Relaxed structures from a DFT study of the reaction SiH3CH3(g) → SiH2CH3* + H* (dissociative adsorption; SiH2CH3 goes to the Ge atom and H to the Si atom) at the two atoms of one dimer (bare Si and bare Ge) on otherwise H-covered Si(001)-2×1

They can include metastable forms and reference structures, such as a clean host or a free molecule. Learned potentials proposed many of the starting structures, and made any amorphous part.

A slab (CGeH52Si112), relaxed in r2SCAN+rVV10 with the first 64 atoms held:
166
Lattice="15.3748 0 0 0 15.3748 0 0 0 27.5" pbc="T T F"
H 1.922 0.789 6
H 5.766 0.789 6
H 9.609 0.789 6
H 13.453 0.789 6
H 1.922 3.055 6
H 5.766 3.055 6
H 9.609 3.055 6
H 13.453 3.055 6
H 1.922 4.633 6
H 5.766 4.633 6
H 9.609 4.633 6
H 13.453 4.633 6
H 1.922 6.899 6
H 5.766 6.899 6
H 9.609 6.899 6
H 13.453 6.899 6
H 1.922 8.476 6
H 5.766 8.476 6
H 9.609 8.476 6
H 13.453 8.476 6
H 1.922 10.742 6
H 5.766 10.742 6
H 9.609 10.742 6
H 13.453 10.742 6
H 1.922 12.32 6
H 5.766 12.32 6
H 9.609 12.32 6
H 13.453 12.32 6
H 1.922 14.586 6
H 5.766 14.586 6
H 9.609 14.586 6
H 13.453 14.586 6
Si 1.922 1.922 6.968
Si 5.766 1.922 6.968
Si 9.609 1.922 6.968
Si 13.453 1.922 6.968
Si 1.922 5.766 6.968
Si 5.766 5.766 6.968
Si 9.609 5.766 6.968
Si 13.453 5.766 6.968
Si 1.922 9.609 6.968
Si 5.766 9.609 6.968
Si 9.609 9.609 6.968
Si 13.453 9.609 6.968
Si 1.922 13.453 6.968
Si 5.766 13.453 6.968
Si 9.609 13.453 6.968
Si 13.453 13.453 6.968
Si 0 1.922 8.327
Si 3.844 1.922 8.327
Si 7.687 1.922 8.327
Si 11.531 1.922 8.327
Si 0 5.766 8.327
Si 3.844 5.766 8.327
Si 7.687 5.766 8.327
Si 11.531 5.766 8.327
Si 0 9.609 8.327
Si 3.844 9.609 8.327
Si 7.687 9.609 8.327
Si 11.531 9.609 8.327
Si 0 13.453 8.327
Si 3.844 13.453 8.327
Si 7.687 13.453 8.327
Si 11.531 13.453 8.327
Si 3.878 0 9.686
Si 7.656 0 9.684
Si 11.565 -0.001 9.683
Si 15.343 0 9.682
Si 3.875 3.844 9.685
Si 7.653 3.844 9.684
Si 11.561 3.844 9.685
Si 15.337 3.844 9.684
Si 3.875 7.687 9.684
Si 7.66 7.687 9.685
Si 11.568 7.686 9.683
Si 15.339 7.687 9.684
Si 3.876 11.531 9.684
Si 7.654 11.531 9.683
Si 11.564 11.532 9.682
Si 15.338 11.531 9.684
Si 1.923 -0.001 10.958
Si 9.61 -0.001 10.958
Si 1.919 3.843 10.957
Si 9.605 3.846 10.961
Si 1.92 7.688 10.957
Si 9.614 7.687 10.96
Si 1.92 11.532 10.956
Si 9.609 11.533 10.955
Si 5.769 -0.001 11.129
Si 13.456 -0.001 11.122
Si 5.764 3.842 11.127
Si 13.448 3.848 11.128
Si 5.768 7.687 11.121
Si 13.454 7.688 11.129
Si 5.765 11.532 11.126
Si 13.45 11.527 11.127
Si 1.921 1.922 12.273
Si 9.615 1.922 12.271
Si 1.913 5.765 12.273
Si 9.644 5.769 12.284
Si 1.917 9.61 12.273
Si 9.653 9.611 12.271
Si 1.922 13.452 12.274
Si 9.614 13.452 12.274
Si 5.769 1.923 12.532
Si 13.452 1.92 12.52
Si 5.76 5.769 12.527
Si 13.427 5.766 12.532
Si 5.763 9.604 12.524
Si 13.429 9.609 12.532
Si 5.77 13.451 12.533
Si 13.453 13.453 12.522
Si 7.809 9.632 13.741
Si 0.106 1.92 13.764
Si 3.734 1.921 13.767
Si 7.804 1.921 13.768
Si 11.428 1.923 13.764
Si 7.797 5.744 13.764
Si 0.091 5.762 13.756
Si 3.726 5.766 13.77
Si 11.419 5.837 13.809
Si 11.421 9.539 13.806
Si 0.094 9.613 13.755
Si 3.73 9.611 13.769
Si 7.803 13.448 13.772
Si 11.427 13.449 13.766
Si 0.107 13.452 13.765
Si 3.735 13.453 13.768
Si 8.691 7.693 14.723
Si 0.715 -0.001 14.985
Si 3.124 -0.001 14.987
Si 10.824 -0.001 14.982
Si 0.707 3.846 14.982
Si 3.115 3.841 14.985
Si 8.449 3.836 14.984
Si 10.856 3.863 14.967
Si 0.686 7.687 14.971
Si 3.087 7.691 14.973
Si 0.711 11.527 14.983
Si 3.12 11.532 14.987
Si 8.444 11.527 14.985
Si 10.853 11.508 14.969
Si 8.416 15.373 14.988
Ge 11.06 7.689 15.393
H 5.924 8.86 16.334
H 0.182 0 16.38
H 3.659 0.001 16.382
H 7.88 0.001 16.383
H 11.357 0.001 16.378
H 0.177 3.845 16.378
H 3.65 3.843 16.381
H 7.907 3.838 16.377
H 11.363 3.836 16.373
H 5.626 5.814 16.418
H 0.166 7.687 16.371
H 3.58 7.697 16.383
H 8.05 7.698 16.38
H 0.179 11.528 16.379
H 3.657 11.527 16.382
H 7.89 11.496 16.374
H 11.362 11.534 16.374
Si 6.712 7.905 17.141
C 5.945 6.237 17.372
H 6.651 5.548 17.839
H 5.065 6.319 18.012
H 7.191 8.531 18.394

A slab (CGeH52Si112), relaxed in r2SCAN+rVV10 with the first 64 atoms held:
166
Lattice="15.3748 0 0 0 15.3748 0 0 0 27.5" pbc="T T F"
H 1.922 0.789 6
H 5.766 0.789 6
H 9.609 0.789 6
H 13.453 0.789 6
H 1.922 3.055 6
H 5.766 3.055 6
H 9.609 3.055 6
H 13.453 3.055 6
H 1.922 4.633 6
H 5.766 4.633 6
H 9.609 4.633 6
H 13.453 4.633 6
H 1.922 6.899 6
H 5.766 6.899 6
H 9.609 6.899 6
H 13.453 6.899 6
H 1.922 8.476 6
H 5.766 8.476 6
H 9.609 8.476 6
H 13.453 8.476 6
H 1.922 10.742 6
H 5.766 10.742 6
H 9.609 10.742 6
H 13.453 10.742 6
H 1.922 12.32 6
H 5.766 12.32 6
H 9.609 12.32 6
H 13.453 12.32 6
H 1.922 14.586 6
H 5.766 14.586 6
H 9.609 14.586 6
H 13.453 14.586 6
Si 1.922 1.922 6.968
Si 5.766 1.922 6.968
Si 9.609 1.922 6.968
Si 13.453 1.922 6.968
Si 1.922 5.766 6.968
Si 5.766 5.766 6.968
Si 9.609 5.766 6.968
Si 13.453 5.766 6.968
Si 1.922 9.609 6.968
Si 5.766 9.609 6.968
Si 9.609 9.609 6.968
Si 13.453 9.609 6.968
Si 1.922 13.453 6.968
Si 5.766 13.453 6.968
Si 9.609 13.453 6.968
Si 13.453 13.453 6.968
Si 0 1.922 8.327
Si 3.844 1.922 8.327
Si 7.687 1.922 8.327
Si 11.531 1.922 8.327
Si 0 5.766 8.327
Si 3.844 5.766 8.327
Si 7.687 5.766 8.327
Si 11.531 5.766 8.327
Si 0 9.609 8.327
Si 3.844 9.609 8.327
Si 7.687 9.609 8.327
Si 11.531 9.609 8.327
Si 0 13.453 8.327
Si 3.844 13.453 8.327
Si 7.687 13.453 8.327
Si 11.531 13.453 8.327
Si 3.878 0 9.686
Si 7.656 0 9.685
Si 11.564 0 9.684
Si 15.343 0 9.683
Si 3.875 3.844 9.684
Si 7.654 3.844 9.684
Si 11.564 3.842 9.682
Si 15.338 3.844 9.685
Si 3.874 7.687 9.683
Si 7.66 7.687 9.684
Si 11.57 7.687 9.682
Si 15.339 7.687 9.685
Si 3.875 11.531 9.684
Si 7.654 11.531 9.684
Si 11.564 11.532 9.683
Si 15.338 11.53 9.686
Si 1.923 0 10.959
Si 9.609 0 10.96
Si 1.92 3.844 10.958
Si 9.609 3.841 10.954
Si 1.92 7.688 10.958
Si 9.617 7.687 10.955
Si 1.92 11.531 10.958
Si 9.609 11.532 10.956
Si 5.768 0 11.129
Si 13.455 0 11.124
Si 5.764 3.843 11.126
Si 13.448 3.848 11.129
Si 5.767 7.687 11.119
Si 13.454 7.687 11.131
Si 5.764 11.532 11.126
Si 13.449 11.526 11.129
Si 1.922 1.922 12.275
Si 9.613 1.923 12.275
Si 1.916 5.766 12.275
Si 9.654 5.765 12.269
Si 1.917 9.609 12.275
Si 9.653 9.609 12.271
Si 1.922 13.452 12.275
Si 9.613 13.452 12.275
Si 5.769 1.924 12.533
Si 13.452 1.922 12.523
Si 5.761 5.771 12.523
Si 13.427 5.766 12.535
Si 5.76 9.604 12.523
Si 13.427 9.609 12.535
Si 5.769 13.451 12.533
Si 13.452 13.453 12.523
Si 7.809 5.744 13.735
Si 7.807 9.631 13.738
Si 0.107 1.922 13.766
Si 3.735 1.922 13.769
Si 7.802 1.926 13.773
Si 11.426 1.925 13.767
Si 0.093 5.762 13.756
Si 3.729 5.766 13.773
Si 11.417 5.838 13.809
Si 11.418 9.538 13.809
Si 0.092 9.613 13.756
Si 3.73 9.608 13.774
Si 7.802 13.449 13.773
Si 11.426 13.45 13.767
Si 0.107 13.453 13.766
Si 3.735 13.453 13.769
Si 8.684 7.687 14.721
Si 0.715 0 14.985
Si 3.124 0 14.988
Si 8.414 0 14.99
Si 10.822 0 14.983
Si 0.71 3.847 14.984
Si 3.119 3.843 14.988
Si 8.441 3.849 14.982
Si 10.849 3.866 14.969
Si 0.681 7.687 14.973
Si 3.081 7.687 14.977
Si 0.71 11.528 14.984
Si 3.119 11.532 14.988
Si 8.441 11.527 14.984
Si 10.849 11.509 14.969
Ge 11.053 7.687 15.399
H 5.905 6.487 16.134
H 5.926 8.946 16.254
H 0.182 0 16.38
H 3.659 0 16.382
H 7.879 0 16.384
H 11.354 0 16.379
H 0.179 3.847 16.379
H 3.656 3.849 16.383
H 11.357 3.84 16.374
H 7.886 3.884 16.371
H 0.161 7.687 16.373
H 3.572 7.687 16.394
H 7.987 7.695 16.351
H 0.179 11.528 16.379
H 3.656 11.528 16.384
H 7.886 11.495 16.373
H 11.357 11.534 16.375
Si 6.481 7.683 16.783
C 6.539 7.583 18.633
H 7.089 6.699 18.957
H 5.521 7.514 19.023
H 7.013 8.468 19.06

A slab (CGeH52Si112), relaxed in r2SCAN+rVV10 with the first 64 atoms held:
166
Lattice="15.3748 0 0 0 15.3748 0 0 0 27.5" pbc="T T F"
H 1.922 0.789 6
H 5.766 0.789 6
H 9.609 0.789 6
H 13.453 0.789 6
H 1.922 3.055 6
H 5.766 3.055 6
H 9.609 3.055 6
H 13.453 3.055 6
H 1.922 4.633 6
H 5.766 4.633 6
H 9.609 4.633 6
H 13.453 4.633 6
H 1.922 6.899 6
H 5.766 6.899 6
H 9.609 6.899 6
H 13.453 6.899 6
H 1.922 8.476 6
H 5.766 8.476 6
H 9.609 8.476 6
H 13.453 8.476 6
H 1.922 10.742 6
H 5.766 10.742 6
H 9.609 10.742 6
H 13.453 10.742 6
H 1.922 12.32 6
H 5.766 12.32 6
H 9.609 12.32 6
H 13.453 12.32 6
H 1.922 14.586 6
H 5.766 14.586 6
H 9.609 14.586 6
H 13.453 14.586 6
Si 1.922 1.922 6.968
Si 5.766 1.922 6.968
Si 9.609 1.922 6.968
Si 13.453 1.922 6.968
Si 1.922 5.766 6.968
Si 5.766 5.766 6.968
Si 9.609 5.766 6.968
Si 13.453 5.766 6.968
Si 1.922 9.609 6.968
Si 5.766 9.609 6.968
Si 9.609 9.609 6.968
Si 13.453 9.609 6.968
Si 1.922 13.453 6.968
Si 5.766 13.453 6.968
Si 9.609 13.453 6.968
Si 13.453 13.453 6.968
Si 0 1.922 8.327
Si 3.844 1.922 8.327
Si 7.687 1.922 8.327
Si 11.531 1.922 8.327
Si 0 5.766 8.327
Si 3.844 5.766 8.327
Si 7.687 5.766 8.327
Si 11.531 5.766 8.327
Si 0 9.609 8.327
Si 3.844 9.609 8.327
Si 7.687 9.609 8.327
Si 11.531 9.609 8.327
Si 0 13.453 8.327
Si 3.844 13.453 8.327
Si 7.687 13.453 8.327
Si 11.531 13.453 8.327
Si 3.878 0 9.686
Si 7.656 0 9.685
Si 11.564 0 9.684
Si 15.343 0 9.683
Si 3.875 3.844 9.685
Si 7.654 3.844 9.684
Si 11.563 3.842 9.682
Si 15.338 3.844 9.685
Si 3.874 7.687 9.683
Si 7.66 7.687 9.684
Si 11.57 7.687 9.682
Si 15.339 7.687 9.684
Si 3.875 11.531 9.684
Si 7.654 11.531 9.684
Si 11.564 11.532 9.682
Si 15.338 11.531 9.685
Si 1.922 0 10.959
Si 9.609 0 10.96
Si 1.92 3.844 10.958
Si 9.608 3.842 10.956
Si 1.92 7.687 10.957
Si 9.617 7.687 10.955
Si 1.92 11.531 10.958
Si 9.609 11.533 10.955
Si 5.768 0 11.13
Si 13.455 0 11.123
Si 5.764 3.843 11.127
Si 13.448 3.848 11.128
Si 5.767 7.687 11.119
Si 13.454 7.687 11.13
Si 5.764 11.532 11.127
Si 13.449 11.527 11.128
Si 1.922 1.923 12.275
Si 9.613 1.923 12.275
Si 1.916 5.766 12.275
Si 9.652 5.766 12.271
Si 1.916 9.609 12.275
Si 9.654 9.609 12.268
Si 1.922 13.452 12.275
Si 9.613 13.452 12.275
Si 5.769 1.924 12.533
Si 13.451 1.922 12.522
Si 5.76 5.771 12.525
Si 13.426 5.766 12.533
Si 5.761 9.603 12.524
Si 13.427 9.609 12.533
Si 5.769 13.451 12.533
Si 13.451 13.453 12.523
Si 7.807 5.746 13.741
Si 7.81 9.629 13.736
Si 0.106 1.922 13.765
Si 3.734 1.922 13.769
Si 7.802 1.926 13.773
Si 11.426 1.925 13.767
Si 0.091 5.761 13.755
Si 3.729 5.767 13.774
Si 11.418 5.837 13.808
Si 11.418 9.538 13.807
Si 0.092 9.613 13.755
Si 3.729 9.608 13.773
Si 7.802 13.449 13.773
Si 11.426 13.45 13.767
Si 0.107 13.453 13.766
Si 3.735 13.453 13.769
Si 8.684 7.688 14.727
Si 0.715 0 14.985
Si 3.123 0 14.988
Si 8.414 0 14.99
Si 10.822 0 14.983
Si 0.71 3.847 14.983
Si 3.119 3.843 14.989
Si 8.441 3.848 14.984
Si 10.849 3.866 14.969
Si 0.677 7.687 14.972
Si 3.077 7.688 14.978
Si 0.71 11.528 14.983
Si 3.119 11.532 14.988
Si 8.441 11.525 14.983
Si 10.849 11.508 14.969
Ge 11.058 7.688 15.398
H 5.896 8.905 16.137
H 5.912 6.445 16.221
H 0.182 0 16.38
H 3.658 0 16.382
H 7.879 0 16.385
H 11.354 0.001 16.379
H 0.178 3.846 16.379
H 3.655 3.848 16.384
H 11.358 3.841 16.374
H 7.887 3.879 16.374
H 0.156 7.687 16.372
H 3.568 7.688 16.394
H 7.973 7.693 16.359
H 0.178 11.527 16.379
H 3.655 11.527 16.383
H 7.885 11.49 16.372
H 11.357 11.533 16.374
Si 6.463 7.699 16.776
C 6.483 7.766 18.629
H 6.985 6.895 19.05
H 5.454 7.781 18.998
H 6.986 8.667 18.981
